Relaxed structures: Fm-3m YP(100) on R-3m B13C2(0001)

5 cells of YP(100) on 3 of B13C2(0001), with [001] along [11-20]; the film is strained by +3.5% and −0.4% in the plane and −0.1% along its normal. The learned potential PET-MAD placed the film on the substrate, for up to three pairs of terminations. DFT then relaxed up to 6 Å on each side of the interface, with the rest of the substrate held and the rest of the film rigid, and the same atoms of each slab alone.

The interface (117 B, 18 C, 25 P and 25 Y atoms), relaxed in r2SCAN+rVV10:
185
Lattice="5.6441 0 0 -2.822 14.6638 0 0 0 38.4" pbc="T T F"
B 0.816 2.796 7.152
B 4.83 2.797 7.153
B 0.001 4.207 7.164
B 2.007 7.685 7.153
B 3.638 7.684 7.152
B 2.823 9.095 7.164
B -0.815 12.573 7.153
B 0.816 12.572 7.152
B 0.001 13.983 7.164
C -0.001 0.007 7.951
C 2.821 4.895 7.951
C -0.001 9.783 7.951
B 0.001 1.542 8.059
B 1.492 4.125 8.063
B 4.153 4.125 8.065
B 2.823 6.43 8.059
B -1.33 9.013 8.063
B 1.331 9.014 8.065
B 0.001 11.318 8.059
B -1.491 13.901 8.065
B 1.492 13.901 8.063
B 2.821 0.084 8.704
B 1.478 2.41 8.691
B 4.166 2.413 8.692
B -0.001 4.972 8.704
B -1.344 7.298 8.691
B 1.344 7.3 8.692
B 2.821 9.86 8.704
B -1.478 12.188 8.692
B 1.478 12.186 8.691
C 2.823 1.639 9.018
C 0.001 6.527 9.018
C 2.823 11.415 9.018
B 0 2.2 9.748
B 2.823 7.088 9.748
B 0 11.976 9.748
B 0.917 3.79 9.752
B 4.726 3.792 9.75
B 1.904 8.679 9.75
B 3.739 8.678 9.752
B -0.918 13.567 9.75
B 0.917 13.566 9.752
B 2.822 1.653 10.46
B 0 6.542 10.46
B 2.822 11.429 10.46
B 0 1.054 11.069
B 1.911 4.362 11.071
B 3.735 4.363 11.068
B 2.822 5.942 11.069
B -0.911 9.25 11.071
B 0.913 9.251 11.068
B 0 10.83 11.069
B -1.91 14.139 11.068
B 1.911 14.137 11.071
C 2.822 1.629 11.876
C 0 6.517 11.876
C 2.822 11.405 11.876
B 1.454 0.839 12.152
B 4.19 0.839 12.152
B 2.822 3.209 12.152
B 1.368 5.728 12.152
B 4.276 5.728 12.152
B 0 8.097 12.152
B -1.454 10.615 12.152
B 1.454 10.615 12.152
B 2.822 12.985 12.152
B 0 1.679 12.753
B 1.368 4.048 12.753
B 4.276 4.048 12.753
B 2.822 6.567 12.753
B -1.454 8.936 12.753
B 1.454 8.936 12.753
B 0 11.455 12.753
B -1.368 13.824 12.753
B 1.368 13.824 12.753
C 0 3.259 13.029
C 2.822 8.147 13.029
C 0 13.034 13.029
B 0.908 0.507 13.81
B 4.744 0.523 13.849
B 2.829 3.839 13.821
B 1.916 5.407 13.809
B 3.717 5.422 13.819
B -0.003 8.739 13.833
B -0.902 10.301 13.802
B 0.907 10.311 13.842
B 2.818 13.615 13.844
B -0.092 3.214 14.437
B 2.848 8.097 14.441
B 0.095 13.003 14.458
B 1.928 1.081 15.06
B 2.807 2.683 15.122
B -0.943 5.977 15.121
B 0.871 6.009 15.053
B 0.008 7.588 15.14
B -1.909 10.88 15.054
B 3.724 1.086 15.168
B 1.934 10.867 15.163
B 2.859 12.485 15.187
C -0.078 3.218 15.883
C 2.854 8.095 15.89
C 0.087 12.993 15.931
B 1.331 2.467 16.07
B -0.054 4.807 16.095
B 2.861 9.67 16.134
B 4.212 7.327 16.232
B 1.473 7.357 16.179
B -1.315 12.235 16.151
B -0.001 14.576 16.223
B 4.207 2.472 16.284
B 1.453 12.225 16.336
B 1.483 5.652 16.642
B -1.274 10.483 16.625
B 1.306 0.749 16.665
B 2.722 3.337 16.8
B 4.253 0.779 16.902
B 4.154 5.609 16.853
B 0.04 8.188 16.865
B 1.436 10.498 16.872
B 2.911 13.096 16.962
C 2.752 4.872 17.212
C 0.076 9.761 17.226
C 5.616 0.052 17.304
B 1.778 2.143 17.681
B 0.061 5.361 17.714
B -0.809 6.947 17.793
B 0.882 6.931 17.84
B 2.997 10.229 17.797
B -1.76 11.768 17.751
B 2.672 0.643 17.87
B 3.53 2.202 17.947
B 2.122 11.795 17.991
B 0.848 0.928 18.35
B 1.655 5.292 18.329
B -0.863 10.424 18.327
P 3.832 9.211 19.573
Y 1.065 9.3 19.63
P 4.201 3.041 19.706
Y 4.504 0.24 19.836
P 1.347 12.114 19.824
P 1.765 0.155 19.855
Y 1.349 3.253 19.893
Y 4.219 5.942 19.908
P 1.537 6.506 19.87
Y -1.503 12.118 20.172
P 4.291 0.292 22.646
P 1.372 3.242 22.648
P 1.289 9.121 22.555
Y 1.458 0.349 22.745
Y 4.195 3.205 22.655
Y 1.345 6.218 22.701
P 4.183 6.18 22.669
Y -1.515 9.083 22.669
Y 1.392 12.021 22.71
P -1.413 12.024 22.785
P 1.376 0.302 25.488
Y 4.198 0.302 25.488
Y 1.376 3.235 25.488
P 4.198 3.235 25.488
P 1.376 6.168 25.488
Y 4.198 6.168 25.488
P -1.446 9.1 25.488
Y 1.376 9.1 25.488
Y -1.446 12.033 25.488
P 1.376 12.033 25.488
Y 1.377 0.304 28.327
P 4.198 0.304 28.298
P 1.376 3.236 28.298
Y 4.2 3.237 28.327
Y 1.377 6.169 28.327
P 4.198 6.169 28.298
Y -1.445 9.102 28.327
P 1.376 9.102 28.298
P -1.446 12.035 28.298
Y 1.377 12.035 28.327
Y 4.2 0.303 31.04
Y 1.378 3.236 31.04
Y 4.2 6.169 31.04
Y 1.378 9.102 31.04
Y -1.444 12.034 31.04
P 1.38 0.304 31.161
P 4.202 3.237 31.161
P 1.38 6.17 31.161
P -1.442 9.103 31.161
P 1.38 12.035 31.161

The strained slab of Fm-3m YP(100) alone (25 P and 25 Y atoms), relaxed in r2SCAN+rVV10:
50
Lattice="5.6441 0 0 -2.822 14.6638 0 0 0 25.6" pbc="T T F"
P 1.187 0.289 7.123
P 4.009 3.222 7.123
P 1.187 6.155 7.123
P -1.635 9.088 7.123
P 1.187 12.021 7.123
Y 4.009 0.289 7.247
Y 1.187 3.222 7.247
Y 4.009 6.155 7.247
Y 1.187 9.087 7.247
Y -1.635 12.02 7.247
Y 1.187 0.288 9.968
P 4.009 0.289 9.985
P 1.187 3.222 9.985
Y 4.009 3.221 9.968
Y 1.187 6.154 9.968
P 4.009 6.154 9.985
Y -1.635 9.087 9.968
P 1.187 9.087 9.985
P -1.635 12.02 9.985
Y 1.187 12.02 9.968
P 1.186 0.288 12.801
Y 4.008 0.288 12.801
Y 1.186 3.221 12.801
P 4.008 3.221 12.801
P 1.186 6.154 12.801
Y 4.008 6.154 12.801
P -1.636 9.087 12.801
Y 1.186 9.087 12.801
Y -1.636 12.02 12.801
P 1.186 12.02 12.801
Y 1.188 0.29 15.64
P 4.008 0.29 15.611
P 1.186 3.223 15.611
Y 4.01 3.223 15.64
Y 1.188 6.156 15.64
P 4.008 6.156 15.611
Y -1.634 9.089 15.64
P 1.186 9.088 15.611
P -1.636 12.021 15.611
Y 1.188 12.021 15.64
Y 4.011 0.29 18.352
Y 1.189 3.223 18.352
Y 4.011 6.155 18.352
Y 1.189 9.088 18.352
Y -1.633 12.021 18.352
P 1.19 0.291 18.474
P 4.012 3.223 18.474
P 1.19 6.156 18.474
P -1.632 9.089 18.474
P 1.19 12.022 18.474

The interface (117 B, 18 C, 25 P and 25 Y atoms), relaxed in r2SCAN+rVV10:
185
Lattice="5.6441 0 0 -2.822 14.6638 0 0 0 38.4" pbc="T T F"
B 3.818 4.305 7.023
B 0.996 9.193 7.023
B -1.826 14.081 7.023
B 0.608 2.909 7.548
B 4.588 2.873 7.486
B -0.195 4.368 7.481
B 1.766 7.761 7.486
B 3.43 7.797 7.548
B 2.627 9.256 7.481
B -1.056 12.649 7.486
B 0.608 12.685 7.548
B -0.195 14.144 7.481
C 5.623 0.011 8.006
C 2.801 4.899 8.006
C -0.021 9.787 8.006
B -0.121 1.576 8.359
B 1.394 4.205 8.362
B 2.701 6.464 8.359
B -1.428 9.093 8.362
B -0.121 11.352 8.359
B 1.394 13.981 8.362
B 4.093 4.153 8.727
B 1.271 9.041 8.727
B -1.551 13.929 8.727
B 1.381 2.46 8.991
B 4.203 7.348 8.991
B 1.381 12.236 8.991
B 2.794 0.115 9.148
B 4.121 2.409 9.148
B -0.028 5.003 9.148
B 1.299 7.297 9.148
B 2.794 9.891 9.148
B -1.524 12.185 9.148
C 2.718 1.69 9.39
C -0.104 6.577 9.39
C 2.718 11.465 9.39
B -0.035 2.196 10.111
B 0.902 3.821 10.111
B 2.787 7.084 10.111
B 3.724 8.709 10.111
B -0.035 11.972 10.111
B 0.902 13.597 10.111
B 4.749 3.775 10.213
B 1.927 8.663 10.213
B -0.895 13.551 10.213
B 2.723 1.7 10.834
B -0.099 6.588 10.834
B 2.723 11.475 10.834
B 0 1.031 11.458
B 1.929 4.372 11.458
B 3.715 4.372 11.458
B 2.822 5.919 11.458
B -0.893 9.26 11.458
B 0.893 9.26 11.458
B 0 10.807 11.458
B -1.929 14.148 11.458
B 1.929 14.148 11.458
C 2.822 1.629 12.25
C 0 6.517 12.25
C 2.822 11.405 12.25
B 1.454 0.839 12.526
B 4.19 0.839 12.526
B 2.822 3.209 12.526
B 1.368 5.728 12.526
B 4.276 5.728 12.526
B 0 8.097 12.526
B -1.454 10.615 12.526
B 1.454 10.615 12.526
B 2.822 12.985 12.526
B 0 1.679 13.127
B 1.368 4.048 13.127
B 4.276 4.048 13.127
B 2.822 6.567 13.127
B -1.454 8.936 13.127
B 1.454 8.936 13.127
B 0 11.455 13.127
B -1.368 13.824 13.127
B 1.368 13.824 13.127
C 0 3.259 13.403
C 2.822 8.147 13.403
C 0 13.034 13.403
B 0.89 0.518 14.221
B 4.722 0.517 14.211
B 2.826 3.843 14.191
B 1.922 5.408 14.167
B 3.728 5.418 14.194
B -0.005 8.743 14.21
B -0.909 10.312 14.217
B 0.903 10.299 14.191
B 2.812 13.62 14.218
B -0.013 3.248 14.802
B 2.899 8.133 14.828
B -0.059 13.081 14.835
B 0.936 5.995 15.417
B 3.721 1.083 15.53
B 2.829 2.662 15.473
B -0.862 6.003 15.489
B 0.035 7.576 15.494
B 1.884 10.865 15.487
B 2.77 12.464 15.55
B 1.887 1.099 15.553
B -1.932 10.889 15.559
C -0.009 3.256 16.226
C 2.898 8.12 16.286
C -0.073 13.074 16.305
B 1.345 2.497 16.513
B 4.297 2.471 16.543
B 0.058 4.817 16.472
B 1.512 7.333 16.502
B -1.384 7.332 16.633
B 2.799 9.691 16.581
B 1.281 12.242 16.56
B -1.422 12.276 16.637
B -0.04 14.643 16.663
B 1.569 5.638 17.03
B 2.861 3.402 17.119
B 1.286 10.512 17.109
B 4.264 0.821 17.212
B 4.267 5.622 17.189
B 1.246 0.833 17.303
C 2.91 4.916 17.284
B 0.069 8.175 17.26
B -1.358 10.532 17.304
B 2.735 13.174 17.257
C -0.021 9.729 17.541
C 5.555 0.045 17.697
B 1.858 2.428 18.124
B 0.215 5.306 18.13
B 0.982 6.857 18.052
B 1.871 11.798 18.132
B 3.67 2.241 18.152
B 2.701 10.383 18.182
B 2.782 0.84 18.265
B -0.758 6.892 18.289
B -2.017 11.992 18.25
P 0.921 3.89 19.48
Y 3.745 4.444 19.723
Y 1.31 13.485 19.837
P 1.6 10.681 19.917
P -1.438 12.929 19.944
Y 0.878 1.061 20.003
P 3.726 1.56 20.007
P 4.011 7.385 19.969
Y 1.247 7.971 20.082
Y -1.233 10.204 20.061
P 3.961 4.355 22.639
Y 1.143 4.31 22.71
P 1.259 7.262 22.738
P 1.237 13.208 22.708
P 1.119 1.389 22.759
Y 3.945 1.431 22.807
Y 4.074 7.251 22.767
P -1.491 10.193 22.801
Y 1.332 10.308 22.811
Y -1.584 13.102 22.769
Y 1.218 1.414 25.561
P 4.04 1.414 25.561
P 1.218 4.346 25.561
Y 4.04 4.346 25.561
Y 1.218 7.279 25.561
P 4.04 7.279 25.561
Y -1.604 10.212 25.561
P 1.218 10.212 25.561
P -1.604 13.145 25.561
Y 1.218 13.145 25.561
P 1.218 1.415 28.371
Y 4.041 1.415 28.401
Y 1.219 4.348 28.401
P 4.04 4.348 28.371
P 1.218 7.281 28.371
Y 4.041 7.281 28.401
P -1.605 10.213 28.371
Y 1.219 10.214 28.401
Y -1.603 13.146 28.401
P 1.218 13.146 28.371
Y 1.22 1.415 31.113
Y 4.042 4.348 31.113
Y 1.22 7.28 31.113
Y -1.602 10.213 31.113
Y 1.22 13.146 31.113
P 4.043 1.416 31.234
P 1.221 4.348 31.234
P 4.043 7.281 31.234
P 1.221 10.214 31.234
P -1.601 13.147 31.234

The interface (117 B, 18 C, 25 P and 25 Y atoms), relaxed in r2SCAN+rVV10:
185
Lattice="5.6441 0 0 -2.822 14.6638 0 0 0 38.4" pbc="T T F"
C 2.825 4.881 7.183
C 0.003 9.769 7.183
C -2.819 14.657 7.183
B 0.002 1.476 7.503
B 1.543 4.139 7.504
B 4.11 4.137 7.495
B 2.825 6.364 7.503
B -1.279 9.027 7.504
B 1.288 9.025 7.495
B 0.002 11.252 7.503
B -1.534 13.913 7.495
B 1.543 13.915 7.504
B 2.824 0.022 7.96
C 2.826 1.62 7.976
B 1.439 2.423 7.964
B 4.212 2.425 7.957
B 0.002 4.91 7.96
C 0.004 6.508 7.976
B -1.383 7.311 7.964
B 1.39 7.313 7.957
B 2.824 9.798 7.96
C 2.826 11.396 7.976
B -1.432 12.201 7.957
B 1.439 12.198 7.964
B -0.001 2.237 9.015
B 0.88 3.76 9.015
B 4.763 3.76 9.013
B 2.821 7.125 9.015
B 1.941 8.648 9.013
B 3.702 8.648 9.015
B -0.001 12.013 9.015
B -0.881 13.536 9.013
B 0.88 13.536 9.015
B 2.814 1.642 9.447
B -0.008 6.53 9.447
B 2.814 11.418 9.447
B 0.001 1.02 10.246
B 1.938 4.378 10.245
B 3.711 4.378 10.244
B 2.823 5.908 10.246
B -0.884 9.266 10.245
B 0.889 9.266 10.244
B 0.001 10.796 10.246
B -1.933 14.154 10.244
B 1.938 14.154 10.245
C 2.821 1.63 10.913
C -0.001 6.518 10.913
C 2.821 11.406 10.913
B 1.454 0.839 11.288
B 4.19 0.839 11.288
B 2.822 3.209 11.288
B 1.368 5.728 11.288
B 4.276 5.728 11.288
B 0 8.097 11.288
B -1.454 10.615 11.288
B 1.454 10.615 11.288
B 2.822 12.985 11.288
B 0 1.679 11.889
B 1.368 4.048 11.889
B 4.276 4.048 11.889
B 2.822 6.567 11.889
B -1.454 8.936 11.889
B 1.454 8.936 11.889
B 0 11.455 11.889
B -1.368 13.824 11.889
B 1.368 13.824 11.889
C 0 3.259 12.165
C 2.822 8.147 12.165
C 0 13.034 12.165
B 0.893 0.515 12.957
B 4.751 0.515 12.957
B 2.822 3.857 12.957
B 1.929 5.403 12.957
B 3.715 5.403 12.957
B 0 8.745 12.957
B -0.893 10.291 12.957
B 0.893 10.291 12.957
B 2.822 13.633 12.957
B 0 3.259 13.601
B 2.822 8.147 13.601
B 0 13.034 13.601
B 1.914 1.11 14.237
B 0.031 7.519 14.199
B 3.751 1.109 14.27
B 2.812 2.699 14.262
B -0.911 5.99 14.267
B 0.969 5.972 14.333
B -1.931 10.889 14.26
B 1.895 10.898 14.26
B 2.794 12.469 14.26
C 2.815 8.172 15.022
C -0.031 13.043 15.048
C -0.03 3.287 15.059
B 1.355 2.51 15.309
B 4.252 2.46 15.337
B 1.485 7.353 15.336
B 4.185 7.373 15.252
B 2.79 9.742 15.304
B -1.405 12.246 15.33
B 1.346 12.246 15.333
B 0.011 14.627 15.291
B 0.014 4.878 15.403
B 0.013 8.244 15.756
B 1.343 0.823 15.883
B 2.813 3.345 15.942
B 4.152 5.74 15.936
B -1.387 10.524 15.925
B 2.786 13.07 15.939
B 4.279 0.771 15.984
B 1.327 10.552 15.953
B 1.548 5.723 16.121
C -0.022 9.779 16.215
C 2.805 14.647 16.363
C 2.916 4.87 16.509
B -0.951 7.202 16.915
B 2.767 0.601 16.987
B 3.617 2.118 16.982
B 1.868 2.209 16.97
B -0.026 5.681 17.036
B 0.885 7.193 17.014
B 2.779 10.302 16.973
B -2.035 11.837 16.984
B 1.896 11.927 17.013
B -1.786 14.604 17.422
B -0.028 8.829 17.46
B -0.18 4.188 17.714
B 3.625 4.48 17.926
B -0.775 12.34 17.852
B -1.623 8.433 17.965
B 0.736 2.849 18.109
B 4.665 2.806 18.099
B -0.372 14.039 18.139
B 0.741 12.555 18.171
B 1.228 8.213 18.42
B 2.675 9.304 18.443
P -0.06 1.821 19.634
Y 2.767 1.792 19.621
Y 2.952 13.265 19.579
Y 0.108 10.281 19.698
P 2.939 4.67 19.808
P 0.183 13.43 19.906
P 0.215 7.515 20.039
P 2.913 10.464 20.037
Y 0.121 4.745 20.053
Y 2.978 7.447 20.106
P 2.92 1.677 22.568
P 2.951 13.452 22.58
Y 0.105 1.686 22.683
Y 2.977 4.594 22.739
P 0.13 10.518 22.688
Y 2.957 10.499 22.731
Y 0.125 13.407 22.728
P 0.158 4.592 22.763
P 3.005 7.522 22.815
Y 0.179 7.605 22.776
P 0.142 1.69 25.531
Y 2.964 1.69 25.531
Y 0.142 4.623 25.531
P 2.964 4.623 25.531
P 0.142 7.556 25.531
Y 2.964 7.556 25.531
Y 0.142 10.489 25.531
P 2.964 10.489 25.531
P 0.142 13.421 25.531
Y 2.964 13.421 25.531
P 2.964 1.692 28.341
P 0.142 4.625 28.341
P 2.964 7.558 28.341
P 0.142 10.49 28.341
P 2.964 13.423 28.341
Y 0.144 1.692 28.371
Y 2.966 4.625 28.371
Y 0.144 7.558 28.371
Y 2.966 10.49 28.371
Y 0.144 13.423 28.371
Y 2.967 1.692 31.083
Y 0.145 4.624 31.083
Y 2.967 7.557 31.083
Y 0.145 10.49 31.083
Y 2.967 13.423 31.083
P 0.146 1.692 31.204
P 2.968 4.625 31.204
P 0.146 7.558 31.204
P 2.968 10.491 31.204
P 0.146 13.424 31.204
